Relaxed surfaces of InGa3Se5 (P1)

Miller indices refer to the conventional cell with roughly a = 6.7 Å, b = 8.6 Å, c = 11.0 Å, alpha = 72.0°, beta = 114.6°, gamma = 75.0°. A slab's termination, or an adsorbate's site, needn't be the most stable one. Unless it was free, the lattice is the bulk crystal's, which may come from another functional.

A (011) slab (12 Ga, 4 In and 20 Se atoms), relaxed in r2SCAN with the first 16 atoms held:
36
Lattice="6.6858 0 0 0.2237 9.5817 0 0 0 28.043" pbc="T T F"
Ga 3.247 2.354 11.025
Se 5.501 3.157 11.115
Ga 1.172 8.655 11.061
Se 3.477 9.473 11.139
Se 1.281 6.303 11.355
In 5.031 5.942 12.321
Ga 6.512 2.068 12.982
Se 6.655 9.289 13.008
Se 2.076 3.081 13.096
Se 5.406 3.087 14.947
Ga 3.178 1.993 14.987
Se 3.5 9.234 14.961
In 1.157 7.347 15.1
Se 2.082 3.17 16.839
Se 4.461 6.298 16.838
Ga 6.531 2.165 16.892
Se 3.459 9.44 7.058
Se 1.19 6.069 7.188
Ga 1.518 8.3 7.599
In 5.862 3.608 8.086
Se 6.526 0.018 9.015
Se 2.29 3.162 9.012
Ga 4.475 8.615 9.051
Ga 2.293 5.538 9.304
Se 4.604 6.25 9.33
Ga 4.47 8.654 17.107
Se 6.814 9.385 17.073
Ga 3.2 2.208 18.879
Se 5.499 3.06 18.884
Ga 5.448 5.562 18.876
Se 1.023 6.403 18.865
Se 3.531 9.448 19.148
In 0.582 9.16 20.085
Ga 2.423 5.172 20.28
Se 2.018 2.944 20.793
Se 4.42 6.16 20.935

A (001) slab (24 Ga, 8 In and 40 Se atoms), relaxed in r2SCAN with the first 34 atoms held:
72
Lattice="8.6861 0 0 -3.4489 12.9192 0 0 0 31.3389" pbc="T T F"
Se 7.512 0.933 11.864
Se 5.788 7.392 11.864
Se -0.051 4.711 12.533
Se -1.775 11.171 12.533
Ga 0.771 0.43 13.186
Se 2.647 1.931 13.223
Ga -0.953 6.89 13.186
Se 0.923 8.391 13.223
In 6.346 3.048 13.664
In 4.622 9.507 13.664
In 2.624 4.964 13.922
In 0.899 11.423 13.922
Se 8.374 0.169 15.29
Se 6.65 6.629 15.29
Se 0.654 3.951 16.049
Se -1.07 10.411 16.049
Ga -0.3 6.03 16.759
Ga -2.025 12.489 16.759
Se 3.241 1.267 16.864
Se 1.516 7.726 16.864
Se 4.034 4.952 17.554
Se 2.31 11.411 17.554
Ga 2.19 3.315 17.76
Ga 0.466 9.775 17.76
Se 6.626 2.164 18.188
Se 4.901 8.624 18.188
Ga 4.823 0.549 18.583
Ga 3.098 7.008 18.583
Ga 5.731 4.241 19.14
Se -1.09 5.812 19.084
Ga 4.007 10.7 19.14
Se -2.815 12.272 19.084
Ga -0.328 1.481 19.813
Ga -2.052 7.941 19.813
Se 4.128 4.518 7.142
Se 2.472 11.073 7.229
Ga 2.866 6.738 7.382
Se 6.813 1.982 8.045
Se 5.073 8.385 7.961
Ga 5.492 0.054 8.42
Se -1.13 5.659 8.677
Se -2.804 12.11 8.692
Ga 5.604 4.125 8.841
Ga 4.087 10.349 8.873
Se 1.505 2.908 9.317
Se -0.192 9.3 9.343
Ga -0.23 1.262 9.725
Ga 6.616 7.727 9.659
Ga 0.6 5.037 10.249
Se 2.471 6.5 10.154
Ga -1.139 11.333 10.239
Se 4.122 0.083 10.35
Ga 3.213 2.307 10.942
Ga 1.562 8.568 10.926
Se 4.927 3.904 11.136
Se 3.191 10.314 11.098
Se 1.356 3.161 19.997
Se -0.256 9.495 20.007
Se 4.111 0.189 20.795
Se 2.263 6.837 20.783
Se 5.111 4.079 21.497
Se 3.971 10.479 21.478
Se 7.682 1.257 22.123
Ga 4.202 6.266 22.123
Se 6.18 7.651 22.117
Ga 2.606 12.399 22.115
In -0.631 5.102 22.203
In -1.414 11.306 22.161
In 2.855 2.346 22.42
In 2.306 8.892 22.835
Se 1.402 11.148 23.83
Se 3.094 6.842 24.176

A (001) slab (24 Ga, 8 In and 40 Se atoms), relaxed in r2SCAN with the first 34 atoms held:
72
Lattice="8.6861 0 0 -3.4489 12.9192 0 0 0 31.3389" pbc="T T F"
Se 7.512 0.933 11.864
Se 5.788 7.392 11.864
Se -0.051 4.711 12.533
Se -1.775 11.171 12.533
Ga 0.771 0.43 13.186
Se 2.647 1.931 13.223
Ga -0.953 6.89 13.186
Se 0.923 8.391 13.223
In 6.346 3.048 13.664
In 4.622 9.507 13.664
In 2.624 4.964 13.922
In 0.899 11.423 13.922
Se 8.374 0.169 15.29
Se 6.65 6.629 15.29
Se 0.654 3.951 16.049
Se -1.07 10.411 16.049
Ga -0.3 6.03 16.759
Ga -2.025 12.489 16.759
Se 3.241 1.267 16.864
Se 1.516 7.726 16.864
Se 4.034 4.952 17.554
Se 2.31 11.411 17.554
Ga 2.19 3.315 17.76
Ga 0.466 9.775 17.76
Se 6.626 2.164 18.188
Se 4.901 8.624 18.188
Ga 4.823 0.549 18.583
Ga 3.098 7.008 18.583
Ga 5.731 4.241 19.14
Se -1.09 5.812 19.084
Ga 4.007 10.7 19.14
Se -2.815 12.272 19.084
Ga -0.328 1.481 19.813
Ga -2.052 7.941 19.813
Se 4.139 4.52 7.127
Se 2.468 11.076 7.216
Ga 2.915 6.724 7.441
Se 6.811 1.977 8.036
Se 5.075 8.389 7.953
Ga 5.483 0.053 8.411
Se -1.134 5.657 8.672
Se -2.808 12.108 8.686
Ga 5.611 4.113 8.837
Ga 4.079 10.355 8.865
Se 1.499 2.906 9.314
Se -0.198 9.298 9.34
Ga -0.234 1.257 9.726
Ga 6.612 7.723 9.663
Se 2.464 6.499 10.154
Ga -1.147 11.33 10.24
Se 4.114 0.083 10.339
Ga 0.589 5.029 10.25
Ga 3.207 2.305 10.944
Ga 1.554 8.575 10.928
Se 4.923 3.903 11.123
Se 3.189 10.313 11.087
Se 1.354 3.163 19.99
Se -0.257 9.498 20.002
Se 4.106 0.196 20.792
Se 2.256 6.832 20.771
Se 5.113 4.093 21.495
Se 3.938 10.474 21.474
Se 7.682 1.261 22.117
Ga 4.19 6.285 22.121
Se 6.179 7.659 22.115
Ga 2.6 12.407 22.118
In -0.633 5.115 22.216
In -1.416 11.306 22.176
In 2.862 2.361 22.42
In 2.237 8.904 22.846
Se 1.401 11.204 23.854
Se 3.089 6.849 24.173

A (11-2) slab (18 Ga, 6 In and 30 Se atoms), relaxed in r2SCAN with the first 26 atoms held:
54
Lattice="9.4969 0 0 0.1597 13.3227 0 0 0 26.3235" pbc="T T F"
Ga 3.809 7.666 11.01
Ga 7.034 9.876 11.135
Se 3.012 12.251 11.107
Ga 3.936 1.07 11.249
Se 6.274 7.57 11.2
Se 6.332 1.226 11.338
Se 3.116 5.399 11.278
Se 9.47 9.925 11.253
In 0.306 2.786 12.141
Ga 3.857 11.062 12.941
Se 9.452 13.181 12.993
Se 3.116 2.284 13.209
Ga 0.7 8.657 13.239
Se 3.186 8.722 13.155
Ga 7.083 13.165 13.171
In 5.248 4.427 13.263
Se 9.332 6.471 13.254
Se 6.277 10.83 13.264
Ga 0.679 12.071 14.948
Se 9.219 3.333 15.045
Ga 3.745 0.958 15.072
Se 3.144 11.974 15.138
Se 6.18 1.007 15.191
Ga 0.806 5.475 15.186
Se 9.483 9.804 15.216
Se 3.202 5.631 15.276
Se 6.217 8.049 7.049
Se 0.222 10.287 7.477
Ga 7.47 9.809 7.756
In 3.622 11.457 8.298
Se 6.157 4.515 8.484
Ga 7.003 6.717 8.912
Se 3.075 8.642 9.003
Se 9.341 6.433 9.137
Ga 0.685 8.605 9.2
Se 3.077 2.124 9.296
Se 6.505 11.351 9.326
Ga 4.206 4.158 9.607
In 9.342 12.747 9.688
In 6.68 8.762 15.737
Ga 0.628 2.051 16.801
Se 9.535 13.089 17.071
Se 3.037 1.945 17.199
Ga 3.821 4.313 17.199
Se 6.172 4.727 17.212
Se 9.46 6.729 17.174
In 2.757 8.025 17.214
Ga 6.985 12.935 17.169
Se 6.229 10.802 17.498
Ga 6.981 2.917 18.339
Ga 0.836 5.103 18.544
Se 9.338 2.995 19.021
Se 6.166 0.924 19.087
Se 3.023 5.31 19.258

A (010) slab (12 Ga, 4 In and 20 Se atoms), relaxed in r2SCAN with the first 14 atoms held:
36
Lattice="6.6858 0 0 -2.0167 10.0889 0 0 0 28.2278" pbc="T T F"
Se 3.71 7.542 11.366
Ga 2.274 0.638 11.704
In 0.774 6.567 11.703
Se 4.511 1.319 12.445
Ga 3.601 9.266 12.991
Se -0.78 9.727 13.672
In 3.585 5.32 14.556
Se 2.398 8.169 14.721
Se 0.204 3.312 14.855
Ga 1.23 1.296 15.497
Se -0.757 6.629 15.922
Se 3.484 1.737 16.174
Ga 2.478 9.694 16.524
Ga 0.231 4.634 16.834
Se 2.308 2.365 7.002
In 1.073 9.786 7.078
Se 4.521 7.19 7.541
Se 5.653 0.551 8.523
Ga -1.026 5.512 8.621
Se 1.273 5.716 8.827
Ga 2.212 3.458 8.964
Ga 4.631 8.672 9.424
Se 0.298 9.052 10.031
Se 4.441 4.071 10.084
Ga 5.662 1.981 10.358
Se 1.18 2.722 11.156
Se 0.061 0.18 17.405
Se 2.564 5.062 17.419
Ga -0.82 8.144 17.712
Se 1.405 8.81 18.573
Se 5.918 3.55 18.806
In 2.912 2.582 19.03
Ga 2.495 6.687 19.144
Se 4.76 7.396 19.848
Ga -0.454 5.494 20.007
Se 1.472 5.967 21.19
